Relaxed structures: P-4m2 HgCdTe2(100) [zincblende (110)] on Cmc21 Sr2Nb2O7(010)

3 cells of HgCdTe2(100) on 4 of Sr2Nb2O7(010), with [011] along [100]; the film is strained by +1.1% and −1.2% in the plane and +0.3% along its normal. The learned potential PET-MAD placed the film on the substrate, for up to three pairs of terminations. DFT then relaxed up to 6 Å on each side of the interface, with the rest of the substrate held and the rest of the film rigid, and the same atoms of each slab alone.

The interface (15 Cd, 15 Hg, 32 Nb, 112 O, 32 Sr and 30 Te atoms), relaxed in r2SCAN+rVV10:
236
Lattice="7.9218 0 0 0 11.4264 0 0 0 64" pbc="T T F"
O 0.003 1.044 7.688
O 3.963 1.044 7.688
O 0.003 6.757 7.688
O 3.963 6.757 7.688
O 0.003 3.892 8.066
O 3.964 3.892 8.066
O 0.003 9.605 8.066
O 3.964 9.605 8.066
Sr 1.982 2.408 8.377
Sr 5.943 2.408 8.377
Sr 1.982 8.121 8.377
Sr 5.943 8.121 8.377
Nb 0.004 5.456 8.96
Nb 3.965 5.456 8.96
Nb 0.004 11.169 8.96
Nb 3.965 11.169 8.96
O 1.982 5.666 9.342
O 5.943 5.666 9.342
O 1.982 11.379 9.342
O 5.943 11.379 9.342
O 0.002 1.749 10.369
O 3.963 1.749 10.369
O 0.002 7.462 10.369
O 3.963 7.462 10.369
O 0.002 4.607 10.914
O 3.963 4.607 10.914
O 0.002 10.32 10.914
O 3.963 10.32 10.914
Nb 0.012 2.877 11.824
Nb 3.973 2.877 11.824
Nb 0.012 8.59 11.824
Nb 3.973 8.59 11.824
Sr 1.986 0.021 11.976
Sr 5.947 0.021 11.976
Sr 1.986 5.734 11.976
Sr 5.947 5.734 11.976
O 1.982 2.993 12.059
O 5.943 2.993 12.059
O 1.982 8.706 12.059
O 5.943 8.706 12.059
O 0 1.424 13.165
O 3.961 1.424 13.165
O 0 7.137 13.165
O 3.961 7.137 13.165
O 0 4.28 13.581
O 3.961 4.28 13.581
O 0 9.994 13.581
O 3.961 9.994 13.581
O 1.98 0.142 14.676
O 5.941 0.142 14.676
O 1.98 5.855 14.676
O 5.941 5.855 14.676
Sr 1.98 2.875 14.751
Sr 5.941 2.875 14.751
Sr 1.98 8.588 14.751
Sr 5.941 8.588 14.751
Nb 0 0.006 14.927
Nb 3.961 0.006 14.927
Nb 0 5.72 14.927
Nb 3.961 5.72 14.927
O 0 1.74 15.845
O 3.961 1.74 15.845
O 0 7.453 15.845
O 3.961 7.453 15.845
O 0 4.558 16.348
O 3.961 4.558 16.348
O 0 10.271 16.348
O 3.961 10.271 16.348
O 1.98 2.883 17.401
O 5.941 2.883 17.401
O 1.98 8.596 17.401
O 5.941 8.596 17.401
Nb 0 2.689 17.703
Nb 3.961 2.689 17.703
Nb 0 8.402 17.703
Nb 3.961 8.402 17.703
O 0 1.18 18.714
O 3.961 1.18 18.714
O 0 6.893 18.714
O 3.961 6.893 18.714
Sr 1.98 5.352 18.871
Sr 5.941 5.352 18.871
Sr 1.98 11.065 18.871
Sr 5.941 11.065 18.871
O 0 3.9 19.116
O 3.961 3.9 19.116
O 0 9.613 19.116
O 3.961 9.613 19.116
O 1.98 1.043 20.957
O 5.941 1.043 20.957
O 1.98 6.756 20.957
O 5.941 6.756 20.957
Sr 0 2.495 21.202
Sr 3.961 2.495 21.202
Sr 0 8.209 21.202
Sr 3.961 8.209 21.202
O 1.98 4.036 21.358
O 5.941 4.036 21.358
O 1.98 9.749 21.358
O 5.941 9.749 21.358
Nb 1.98 5.546 22.37
Nb 5.941 5.546 22.37
Nb 1.98 11.259 22.37
Nb 5.941 11.259 22.37
O 0 0.026 22.672
O 3.961 0.026 22.672
O 0 5.739 22.672
O 3.961 5.739 22.672
O 1.98 1.701 23.725
O 5.941 1.701 23.725
O 1.98 7.414 23.725
O 5.941 7.414 23.725
O 1.98 4.597 24.228
O 5.941 4.597 24.228
O 1.98 10.31 24.228
O 5.941 10.31 24.228
Nb 1.98 2.863 25.145
Nb 5.941 2.863 25.145
Nb 1.98 8.576 25.145
Nb 5.941 8.576 25.145
Sr 0 0.018 25.322
Sr 3.961 0.018 25.322
Sr 0 5.731 25.322
Sr 3.961 5.731 25.322
O 0 2.998 25.396
O 3.961 2.998 25.396
O 0 8.712 25.396
O 3.961 8.712 25.396
O 1.98 1.424 26.492
O 5.941 1.424 26.492
O 1.98 7.137 26.492
O 5.941 7.137 26.492
O 1.98 4.28 26.907
O 5.941 4.28 26.907
O 1.98 9.994 26.907
O 5.941 9.994 26.907
O 0.002 0.205 27.955
O 7.92 5.932 27.968
O 3.962 0.073 28.056
Sr 0.006 2.89 28.116
Sr 3.958 2.864 28.054
O 3.961 5.767 28.074
Sr 3.966 8.62 28.095
Sr 7.917 8.604 28.126
Nb 1.967 0.017 28.241
Nb 5.956 0.022 28.244
Nb 1.966 5.744 28.241
Nb 5.956 5.742 28.242
O 5.933 1.749 29.141
O 1.995 1.733 29.171
O 5.873 7.444 29.189
O 2.047 7.455 29.172
O 1.809 4.595 29.678
O 6.104 4.592 29.685
O 1.791 10.277 29.659
O 6.134 10.28 29.662
O 3.955 2.965 30.631
O 7.917 8.377 30.71
O 0.004 2.655 30.797
O 3.969 8.727 30.807
Nb 2.004 2.614 31.095
Nb 5.907 2.633 31.074
Nb 1.971 8.384 31.103
Nb 5.956 8.383 31.123
Sr 3.966 5.314 31.612
Sr 7.92 11.142 31.554
Sr -0.001 5.346 31.708
O 5.79 1.051 31.93
O 2.055 6.816 31.992
O 5.876 6.821 32.027
O 2.098 1.086 32.058
O 2.001 3.94 32.343
Sr 3.949 10.895 32.302
O 5.936 3.921 32.364
O 1.811 9.663 32.389
O 6.114 9.657 32.431
Te 6.673 1.381 35.037
Te 1.342 5.239 35.113
Te 4.064 8.969 35.179
Cd 6.531 10.113 35.724
Cd 1.169 2.547 35.761
Cd 3.779 6.304 35.897
Hg 5.599 2.186 37.488
Hg 0.271 6.07 37.53
Hg 2.891 9.901 37.538
Te 2.857 1.329 37.609
Te 0.217 8.927 37.648
Te 5.502 5.072 37.659
Te 6.783 1.319 39.913
Cd 1.501 2.297 39.908
Te 1.501 5.128 39.913
Cd 4.142 6.106 39.908
Te 4.142 8.937 39.913
Cd 6.783 9.915 39.908
Te 2.815 1.354 42.218
Hg 5.48 2.323 42.226
Te 5.456 5.162 42.218
Hg 0.199 6.132 42.226
Te 0.175 8.971 42.218
Hg 2.839 9.941 42.226
Te 6.783 1.319 44.534
Cd 1.501 2.297 44.529
Te 1.501 5.128 44.534
Cd 4.142 6.106 44.529
Te 4.142 8.937 44.534
Cd 6.783 9.915 44.529
Te 2.815 1.354 46.839
Hg 5.48 2.323 46.847
Te 5.456 5.162 46.839
Hg 0.199 6.132 46.847
Te 0.175 8.971 46.839
Hg 2.839 9.941 46.847
Cd 1.501 2.297 49.15
Cd 4.142 6.106 49.15
Cd 6.783 9.915 49.15
Te 6.783 1.319 49.155
Te 1.501 5.128 49.155
Te 4.142 8.937 49.155
Te 2.815 1.354 51.46
Hg 5.48 2.323 51.468
Te 5.456 5.162 51.46
Hg 0.199 6.132 51.468
Te 0.175 8.971 51.46
Hg 2.839 9.941 51.468
Te 6.833 1.312 53.753
Cd 1.573 2.275 53.843
Te 1.552 5.121 53.753
Cd 4.214 6.084 53.843
Te 4.192 8.929 53.753
Cd 6.854 9.893 53.843
Hg 5.106 2.607 55.499
Hg 7.747 6.416 55.499
Hg 2.465 10.225 55.499
Te 2.709 1.441 56.292
Te 5.349 5.249 56.292
Te 0.068 9.058 56.292

The strained slab of P-4m2 HgCdTe2(100) [zincblende (110)] alone (15 Cd, 15 Hg and 30 Te atoms), relaxed in r2SCAN+rVV10:
60
Lattice="7.9218 0 0 0 11.4264 0 0 0 34.56" pbc="T T F"
Te 6.682 1.415 6.664
Te 1.401 5.226 6.664
Te 4.042 9.035 6.665
Cd 1.16 2.573 7.488
Cd 3.801 6.381 7.487
Cd 6.444 10.187 7.486
Hg 5.572 2.232 9.098
Hg 0.29 6.039 9.098
Hg 2.929 9.85 9.098
Te 2.871 1.294 9.257
Te 5.511 5.104 9.258
Te 0.229 8.909 9.259
Te 6.793 1.325 11.518
Cd 1.511 2.303 11.512
Te 1.511 5.134 11.518
Cd 4.152 6.112 11.512
Te 4.152 8.942 11.518
Cd 6.793 9.921 11.512
Te 2.825 1.359 13.822
Hg 5.49 2.329 13.831
Te 5.466 5.168 13.822
Hg 0.209 6.138 13.831
Te 0.185 8.977 13.822
Hg 2.849 9.946 13.831
Te 6.793 1.325 16.139
Cd 1.511 2.303 16.133
Te 1.511 5.134 16.139
Cd 4.152 6.112 16.133
Te 4.152 8.942 16.139
Cd 6.793 9.921 16.133
Te 2.825 1.359 18.443
Te 5.466 5.168 18.443
Te 0.185 8.977 18.443
Hg 5.49 2.329 18.452
Hg 0.209 6.138 18.452
Hg 2.849 9.946 18.452
Te 6.793 1.325 20.76
Cd 1.511 2.303 20.754
Te 1.511 5.134 20.76
Cd 4.152 6.112 20.754
Te 4.152 8.942 20.76
Cd 6.793 9.921 20.754
Te 2.825 1.359 23.064
Hg 5.49 2.329 23.073
Te 5.466 5.168 23.064
Hg 0.209 6.138 23.073
Te 0.185 8.977 23.064
Hg 2.849 9.946 23.073
Te 6.843 1.317 25.357
Cd 1.583 2.281 25.448
Te 1.562 5.126 25.357
Cd 4.224 6.09 25.448
Te 4.202 8.935 25.357
Cd 6.864 9.898 25.448
Hg 5.116 2.613 27.103
Hg 7.757 6.422 27.103
Hg 2.475 10.23 27.103
Te 2.719 1.446 27.896
Te 5.359 5.255 27.896
Te 0.078 9.064 27.896

The interface (15 Cd, 15 Hg, 32 Nb, 112 O, 32 Sr and 30 Te atoms), relaxed in r2SCAN+rVV10:
236
Lattice="7.9218 0 0 0 11.4264 0 0 0 64" pbc="T T F"
O 0.003 1.044 7.671
O 3.963 1.044 7.671
O 0.003 6.757 7.671
O 3.963 6.757 7.671
O 0.003 3.892 8.049
O 3.964 3.892 8.049
O 0.003 9.605 8.049
O 3.964 9.605 8.049
Sr 1.982 2.408 8.36
Sr 5.943 2.408 8.36
Sr 1.982 8.121 8.36
Sr 5.943 8.121 8.36
Nb 0.004 5.456 8.942
Nb 3.965 5.456 8.942
Nb 0.004 11.169 8.942
Nb 3.965 11.169 8.942
O 1.982 5.666 9.324
O 5.943 5.666 9.324
O 1.982 11.379 9.324
O 5.943 11.379 9.324
O 0.002 1.749 10.351
O 3.963 1.749 10.351
O 0.002 7.462 10.351
O 3.963 7.462 10.351
O 0.002 4.607 10.896
O 3.963 4.607 10.896
O 0.002 10.32 10.896
O 3.963 10.32 10.896
Nb 0.012 2.877 11.807
Nb 3.973 2.877 11.807
Nb 0.012 8.59 11.807
Nb 3.973 8.59 11.807
Sr 1.986 0.021 11.959
Sr 5.947 0.021 11.959
O 1.982 2.993 12.041
O 5.943 2.993 12.041
Sr 1.986 5.734 11.959
Sr 5.947 5.734 11.959
O 1.982 8.706 12.041
O 5.943 8.706 12.041
O 0 1.424 13.148
O 3.961 1.424 13.148
O 0 7.137 13.148
O 3.961 7.137 13.148
O 0 4.28 13.564
O 3.961 4.28 13.564
O 0 9.994 13.564
O 3.961 9.994 13.564
O 1.98 0.142 14.659
O 5.941 0.142 14.659
Sr 1.98 2.875 14.733
Sr 5.941 2.875 14.733
O 1.98 5.855 14.659
O 5.941 5.855 14.659
Sr 1.98 8.588 14.733
Sr 5.941 8.588 14.733
Nb 0 0.006 14.91
Nb 3.961 0.006 14.91
Nb 0 5.72 14.91
Nb 3.961 5.72 14.91
O 0 1.74 15.828
O 3.961 1.74 15.828
O 0 7.453 15.828
O 3.961 7.453 15.828
O 0 4.558 16.33
O 3.961 4.558 16.33
O 0 10.271 16.33
O 3.961 10.271 16.33
O 1.98 2.883 17.383
O 5.941 2.883 17.383
O 1.98 8.596 17.383
O 5.941 8.596 17.383
Nb 0 2.689 17.685
Nb 3.961 2.689 17.685
Nb 0 8.402 17.685
Nb 3.961 8.402 17.685
O 0 1.18 18.697
O 3.961 1.18 18.697
O 0 6.893 18.697
O 3.961 6.893 18.697
Sr 1.98 5.352 18.853
Sr 5.941 5.352 18.853
Sr 1.98 11.065 18.853
Sr 5.941 11.065 18.853
O 0 3.9 19.098
O 3.961 3.9 19.098
O 0 9.613 19.098
O 3.961 9.613 19.098
O 1.98 1.043 20.939
O 5.941 1.043 20.939
O 1.98 6.756 20.939
O 5.941 6.756 20.939
Sr 0 2.495 21.184
Sr 3.961 2.495 21.184
Sr 0 8.209 21.184
Sr 3.961 8.209 21.184
O 1.98 4.036 21.341
O 5.941 4.036 21.341
O 1.98 9.749 21.341
O 5.941 9.749 21.341
Nb 1.98 5.546 22.352
Nb 5.941 5.546 22.352
Nb 1.98 11.259 22.352
Nb 5.941 11.259 22.352
O 0 0.026 22.655
O 3.961 0.026 22.655
O 0 5.739 22.655
O 3.961 5.739 22.655
O 1.98 1.701 23.707
O 5.941 1.701 23.707
O 1.98 7.414 23.707
O 5.941 7.414 23.707
O 1.98 4.597 24.21
O 5.941 4.597 24.21
O 1.98 10.31 24.21
O 5.941 10.31 24.21
Nb 1.98 2.863 25.128
Nb 5.941 2.863 25.128
Nb 1.98 8.576 25.128
Nb 5.941 8.576 25.128
Sr 0 0.018 25.305
Sr 3.961 0.018 25.305
Sr 0 5.731 25.305
Sr 3.961 5.731 25.305
O 0 2.998 25.379
O 3.961 2.998 25.379
O 0 8.712 25.379
O 3.961 8.712 25.379
O 1.98 1.424 26.474
O 5.941 1.424 26.474
O 1.98 7.137 26.474
O 5.941 7.137 26.474
O 1.98 4.28 26.89
O 5.941 4.28 26.89
O 1.98 9.994 26.89
O 5.941 9.994 26.89
O 3.963 5.914 27.944
O 0 0.064 28.044
O 3.959 0.208 27.955
O 0 5.791 28.034
Sr 7.919 8.583 28.045
Sr 0.004 2.903 28.075
Sr 3.956 2.889 28.102
Sr 3.966 8.602 28.097
Nb 1.992 0.027 28.225
Nb 5.929 0.029 28.224
Nb 1.993 5.736 28.226
Nb 5.929 5.732 28.225
O 5.997 1.743 29.148
O 1.968 7.46 29.131
O 1.921 1.733 29.163
O 5.959 7.449 29.151
O 2.153 4.57 29.646
O 5.772 4.569 29.648
O 2.124 10.305 29.67
O 5.789 10.308 29.664
O 7.917 8.669 30.64
O 3.957 2.675 30.692
O 0.004 2.989 30.766
O 3.963 8.394 30.761
Nb 1.991 2.656 31.097
Nb 5.933 2.658 31.081
Nb 1.952 8.348 31.063
Nb 5.956 8.332 31.081
Sr 3.958 5.404 31.559
Sr 0.005 11.01 31.666
Sr 3.962 11.055 31.679
O 1.856 6.774 31.936
O 1.92 1.098 32.01
O 6.012 1.091 31.972
O 6.036 6.792 32.022
Sr 7.908 5.198 32.162
O 5.944 9.643 32.343
O 2.123 3.943 32.385
O 5.794 3.936 32.37
O 1.993 9.632 32.358
Te 2.751 7.326 35.047
Te 5.302 11.18 35.135
Te 0.121 3.499 35.193
Hg 2.535 4.696 35.846
Hg 5.129 8.515 35.83
Hg 7.739 0.83 35.875
Cd 6.838 4.404 37.543
Cd 1.613 8.139 37.481
Cd 4.185 0.581 37.552
Te 6.845 7.239 37.612
Te 1.541 10.995 37.63
Te 4.202 3.41 37.653
Hg 0.203 0.608 39.907
Te 0.179 3.447 39.898
Hg 2.844 4.417 39.907
Te 2.82 7.256 39.898
Hg 5.484 8.226 39.907
Te 5.46 11.065 39.898
Cd 4.146 0.582 42.21
Te 4.146 3.413 42.215
Cd 6.787 4.391 42.21
Te 6.787 7.222 42.215
Cd 1.506 8.2 42.21
Te 1.506 11.03 42.215
Hg 0.203 0.608 44.528
Te 0.179 3.447 44.52
Hg 2.844 4.417 44.528
Te 2.82 7.256 44.52
Hg 5.484 8.226 44.528
Te 5.46 11.065 44.52
Cd 4.146 0.582 46.831
Te 4.146 3.413 46.836
Cd 6.787 4.391 46.831
Te 6.787 7.222 46.836
Cd 1.506 8.2 46.831
Te 1.506 11.03 46.836
Hg 0.203 0.608 49.149
Te 0.179 3.447 49.141
Hg 2.844 4.417 49.149
Te 2.82 7.256 49.141
Hg 5.484 8.226 49.149
Te 5.46 11.065 49.141
Cd 4.146 0.582 51.452
Te 4.146 3.413 51.457
Cd 6.787 4.391 51.452
Te 6.787 7.222 51.457
Cd 1.506 8.2 51.452
Te 1.506 11.03 51.457
Te 0.222 3.382 53.71
Te 2.862 7.191 53.71
Te 5.503 11 53.71
Hg 0.282 0.511 53.88
Hg 2.922 4.319 53.88
Hg 5.563 8.128 53.88
Cd 3.796 0.852 55.482
Cd 6.437 4.66 55.482
Cd 1.155 8.469 55.482
Te 4.039 3.503 56.308
Te 6.68 7.312 56.308
Te 1.399 11.121 56.308

The strained slab of P-4m2 HgCdTe2(100) [zincblende (110)] alone (15 Cd, 15 Hg and 30 Te atoms), relaxed in r2SCAN+rVV10:
60
Lattice="7.9218 0 0 0 11.4264 0 0 0 34.56" pbc="T T F"
Te 0.098 3.508 6.68
Te 2.738 7.318 6.68
Te 5.378 11.126 6.679
Hg 7.757 0.878 7.49
Hg 2.476 4.688 7.492
Hg 5.116 8.496 7.489
Cd 4.223 0.543 9.093
Cd 6.864 4.353 9.094
Cd 1.582 8.162 9.094
Te 4.205 3.386 9.229
Te 6.845 7.195 9.229
Te 1.564 11.004 9.229
Hg 0.208 0.593 11.495
Te 0.184 3.433 11.487
Hg 2.848 4.402 11.495
Te 2.824 7.241 11.487
Hg 5.489 8.211 11.495
Te 5.465 11.05 11.487
Cd 4.151 0.567 13.798
Te 4.151 3.398 13.803
Cd 6.792 4.376 13.798
Te 6.792 7.207 13.803
Cd 1.51 8.185 13.798
Te 1.51 11.015 13.803
Hg 0.208 0.593 16.116
Te 0.184 3.433 16.108
Hg 2.848 4.402 16.116
Te 2.824 7.241 16.108
Hg 5.489 8.211 16.116
Te 5.465 11.05 16.108
Cd 4.151 0.567 18.419
Te 4.151 3.398 18.424
Cd 6.792 4.376 18.419
Te 6.792 7.207 18.424
Cd 1.51 8.185 18.419
Te 1.51 11.015 18.424
Hg 0.208 0.593 20.737
Te 0.184 3.433 20.729
Hg 2.848 4.402 20.737
Te 2.824 7.241 20.729
Hg 5.489 8.211 20.737
Te 5.465 11.05 20.729
Cd 4.151 0.567 23.04
Te 4.151 3.398 23.045
Cd 6.792 4.376 23.04
Te 6.792 7.207 23.045
Cd 1.51 8.185 23.04
Te 1.51 11.015 23.045
Te 0.227 3.367 25.299
Te 2.867 7.176 25.299
Te 5.508 10.985 25.299
Hg 0.287 0.496 25.468
Hg 2.927 4.304 25.468
Hg 5.568 8.113 25.468
Cd 3.801 0.837 27.071
Cd 6.441 4.646 27.071
Cd 1.16 8.454 27.071
Te 4.044 3.488 27.897
Te 6.685 7.297 27.897
Te 1.403 11.106 27.897
